Relaxed structures: P3m1 CuScS2(11-20) on Fd-3m Si(111)

2 cells of CuScS2(11-20) on 6 of Si(111), with [1-100] along [1-21]; the film is strained by +3.1% and −3.7% in the plane and +0.5% along its normal. The learned potential PET-MAD placed the film on the substrate, for up to three pairs of terminations. DFT then relaxed up to 6 Å on each side of the interface, with the rest of the substrate held and the rest of the film rigid, and the same atoms of each slab alone.

The interface (24 Cu, 6 H, 48 S, 24 Sc and 96 Si atoms), relaxed in r2SCAN+rVV10:
198
Lattice="0 6.6516 0 -11.5209 0 0 0 0 60.48" pbc="T T F"
H -11.509 0.006 6.689
H -7.669 0.006 6.689
H -3.829 0.006 6.689
H -9.589 3.332 6.689
H -5.749 3.332 6.689
H -1.909 3.332 6.689
Si -11.512 0.004 8.182
Si -7.672 0.004 8.182
Si -3.832 0.004 8.182
Si -9.592 3.33 8.182
Si -5.752 3.33 8.182
Si -1.911 3.33 8.182
Si -9.593 1.111 8.938
Si -5.753 1.111 8.938
Si -1.913 1.111 8.938
Si -11.513 4.437 8.938
Si -7.673 4.437 8.938
Si -3.833 4.437 8.938
Si -9.591 1.112 11.288
Si -5.751 1.112 11.288
Si -1.911 1.112 11.288
Si -11.512 4.438 11.288
Si -7.671 4.438 11.288
Si -3.831 4.438 11.288
Si -11.511 2.22 12.067
Si -7.671 2.22 12.067
Si -3.831 2.22 12.067
Si -9.591 5.546 12.067
Si -5.751 5.546 12.067
Si -1.911 5.546 12.067
Si -7.681 2.217 14.414
Si -3.84 2.217 14.414
Si 0 2.217 14.414
Si -9.601 5.543 14.414
Si -5.76 5.543 14.414
Si -1.92 5.543 14.414
Si -7.681 0 15.198
Si -3.84 0 15.198
Si 0 0 15.198
Si -9.601 3.326 15.198
Si -5.76 3.326 15.198
Si -1.92 3.326 15.198
Si -7.681 0 17.549
Si -3.84 0 17.549
Si 0 0 17.549
Si -9.601 3.326 17.549
Si -5.76 3.326 17.549
Si -1.92 3.326 17.549
Si -9.601 1.109 18.333
Si -5.76 1.109 18.333
Si -1.92 1.109 18.333
Si -7.681 4.434 18.333
Si -3.84 4.434 18.333
Si 0 4.434 18.333
Si -9.601 1.109 20.685
Si -5.76 1.109 20.685
Si -1.92 1.109 20.685
Si -7.681 4.434 20.685
Si -3.84 4.434 20.685
Si 0 4.434 20.685
Si -7.681 2.217 21.469
Si -3.84 2.217 21.469
Si 0 2.217 21.469
Si -9.601 5.543 21.469
Si -5.76 5.543 21.469
Si -1.92 5.543 21.469
Si -7.681 2.217 23.82
Si -3.84 2.217 23.82
Si 0 2.217 23.82
Si -9.601 5.543 23.82
Si -5.76 5.543 23.82
Si -1.92 5.543 23.82
Si -7.681 0 24.604
Si -3.84 0 24.604
Si 0 0 24.604
Si -9.601 3.326 24.604
Si -5.76 3.326 24.604
Si -1.92 3.326 24.604
Si -9.643 3.346 26.949
Si -1.893 3.332 26.95
Si -7.681 0.017 26.972
Si -3.863 0.01 26.973
Si -5.766 3.294 26.951
Si -0.005 6.62 26.957
Si -9.618 1.129 27.694
Si -1.921 1.109 27.693
Si -7.681 4.424 27.658
Si -3.849 4.417 27.659
Si -5.774 1.111 27.867
Si -0.014 4.432 27.86
Si -9.711 1.133 30.017
Si -1.846 1.112 30.019
Si -7.717 4.499 29.979
Si -3.809 4.475 29.98
Si -0.027 4.418 30.26
Si -5.746 1.162 30.357
Si -7.841 2.312 30.813
Si -5.76 5.452 30.831
Si -3.681 2.3 30.893
Si -9.548 5.616 30.85
Si -2.006 5.585 30.928
Si -0.009 2.174 31.086
Cu -3.13 5.135 32.938
S -8.387 2.71 32.97
S -2.918 2.707 32.969
S -5.537 5.143 33.008
Sc -1.154 0.605 33.148
Cu -9.33 5.612 33.072
Sc -7.049 0.516 33.202
S -11.436 5.116 33.411
Cu -9.301 1.634 34.8
Cu -3.512 1.679 34.908
Sc -7.027 3.863 34.889
S -5.745 1.698 34.955
S -11.507 1.793 35.023
Sc -1.247 3.993 35.036
S -8.479 6.119 35.022
S -2.795 6.145 34.973
S -8.545 2.794 36.742
Sc -7.018 0.584 36.841
Sc -1.306 0.61 36.812
S -2.821 2.811 36.806
S -5.758 5.012 36.768
Cu -3.525 5.007 36.834
Cu -9.274 4.959 36.855
S -11.498 5.082 36.894
Cu -9.306 1.696 38.683
S -5.768 1.721 38.681
Cu -3.546 1.696 38.683
S -0.007 1.721 38.681
Sc -7.037 3.923 38.683
Sc -1.276 3.923 38.683
S -8.544 6.149 38.682
S -2.784 6.149 38.682
Sc -7.037 0.598 40.555
Sc -1.276 0.598 40.555
S -8.544 2.824 40.554
S -2.784 2.824 40.554
Cu -9.306 5.022 40.554
S -5.768 5.047 40.553
Cu -3.546 5.022 40.554
S -0.007 5.047 40.553
Cu -9.306 1.696 42.426
S -5.768 1.721 42.425
Cu -3.546 1.696 42.426
S -0.007 1.721 42.425
Sc -7.037 3.923 42.426
Sc -1.276 3.923 42.426
S -8.544 6.149 42.426
S -2.784 6.149 42.426
Sc -7.037 0.598 44.298
Sc -1.276 0.598 44.298
S -8.544 2.824 44.297
S -2.784 2.824 44.297
Cu -9.306 5.022 44.298
S -5.768 5.047 44.297
Cu -3.546 5.022 44.298
S -0.007 5.047 44.297
Cu -9.306 1.696 46.17
S -5.768 1.721 46.168
Cu -3.546 1.696 46.17
S -0.007 1.721 46.168
Sc -7.037 3.923 46.17
Sc -1.276 3.923 46.17
S -8.544 6.149 46.169
S -2.784 6.149 46.169
Sc -7.037 0.598 48.042
Sc -1.276 0.598 48.042
S -8.544 2.824 48.041
S -2.784 2.824 48.041
Cu -9.306 5.022 48.041
S -5.768 5.047 48.04
Cu -3.546 5.022 48.041
S -0.007 5.047 48.04
Sc -7.055 3.926 49.846
Sc -1.295 3.926 49.846
Cu -9.323 1.664 49.888
S -5.788 1.726 49.932
Cu -3.563 1.664 49.888
S -0.027 1.726 49.932
S -8.528 6.153 49.888
S -2.768 6.153 49.888
S -11.489 5.114 51.684
S -5.729 5.114 51.684
S -8.606 2.809 51.785
S -2.846 2.809 51.785
Cu -9.269 5.083 51.799
Cu -3.508 5.083 51.799
Sc -7.002 0.673 51.973
Sc -1.242 0.673 51.973
Cu -9.623 1.253 53.154
Cu -3.862 1.253 53.154
Sc -7.066 3.983 53.333
Sc -1.306 3.983 53.333
S -8.447 6.058 53.689
S -2.687 6.058 53.689
S -5.844 1.93 53.829
S -0.084 1.93 53.829

The strained slab of P3m1 CuScS2(11-20) alone (24 Cu, 48 S and 24 Sc atoms), relaxed in r2SCAN+rVV10:
96
Lattice="0 6.6516 0 -11.5209 0 0 0 0 34.56" pbc="T T F"
S -5.844 5.253 6.828
S -0.084 5.253 6.828
S -8.449 2.738 6.953
S -2.688 2.738 6.953
Sc -7.074 0.663 7.308
Sc -1.313 0.663 7.308
Cu -9.609 4.574 7.478
Cu -3.849 4.574 7.478
Sc -7.009 4 8.689
Sc -1.248 4 8.689
Cu -9.269 1.746 8.833
Cu -3.508 1.746 8.833
S -8.61 6.141 8.853
S -2.849 6.141 8.853
S -11.489 1.782 8.958
S -5.729 1.782 8.958
S -8.539 2.834 10.746
S -2.779 2.834 10.746
S -5.782 5.064 10.712
S -0.021 5.064 10.712
Sc -7.073 0.605 10.798
Sc -1.312 0.605 10.798
Cu -9.309 4.999 10.758
Cu -3.549 4.999 10.758
Cu -9.31 1.706 12.6
S -5.772 1.73 12.598
Cu -3.55 1.706 12.6
S -0.011 1.73 12.598
Sc -7.041 3.933 12.6
Sc -1.281 3.933 12.6
S -8.549 6.159 12.599
S -2.788 6.159 12.599
Sc -7.041 0.607 14.472
Sc -1.281 0.607 14.472
S -8.549 2.833 14.471
S -2.788 2.833 14.471
Cu -9.31 5.031 14.471
Cu -3.55 5.031 14.471
S -5.772 5.056 14.47
S -0.011 5.056 14.47
Cu -9.31 1.706 16.343
S -5.772 1.73 16.342
Cu -3.55 1.706 16.343
S -0.011 1.73 16.342
Sc -7.041 3.933 16.343
Sc -1.281 3.933 16.343
S -8.549 6.159 16.343
S -2.788 6.159 16.343
Sc -7.041 0.607 18.215
Sc -1.281 0.607 18.215
S -8.549 2.833 18.215
S -2.788 2.833 18.215
Cu -9.31 5.031 18.215
Cu -3.55 5.031 18.215
S -5.772 5.056 18.214
S -0.011 5.056 18.214
Cu -9.31 1.706 20.087
S -5.772 1.73 20.085
Cu -3.55 1.706 20.087
S -0.011 1.73 20.085
Sc -7.041 3.933 20.087
Sc -1.281 3.933 20.087
S -8.549 6.159 20.086
S -2.788 6.159 20.086
Sc -7.041 0.607 21.959
Sc -1.281 0.607 21.959
S -8.549 2.833 21.958
S -2.788 2.833 21.958
Cu -9.31 5.031 21.958
Cu -3.55 5.031 21.958
S -5.772 5.056 21.957
S -0.011 5.056 21.957
Cu -9.327 1.673 23.805
S -5.792 1.735 23.849
Cu -3.567 1.673 23.805
S -0.031 1.735 23.849
Sc -7.059 3.935 23.763
Sc -1.299 3.935 23.763
S -8.532 6.162 23.805
S -2.772 6.162 23.805
S -11.493 5.123 25.601
S -5.733 5.123 25.601
S -8.61 2.819 25.702
S -2.85 2.819 25.702
Cu -9.273 5.092 25.716
Cu -3.513 5.092 25.716
Sc -7.006 0.682 25.89
Sc -1.246 0.682 25.89
Cu -9.627 1.263 27.071
Cu -3.866 1.263 27.071
Sc -7.07 3.992 27.25
Sc -1.31 3.992 27.25
S -8.451 6.067 27.606
S -2.691 6.067 27.606
S -5.848 1.939 27.747
S -0.088 1.939 27.747
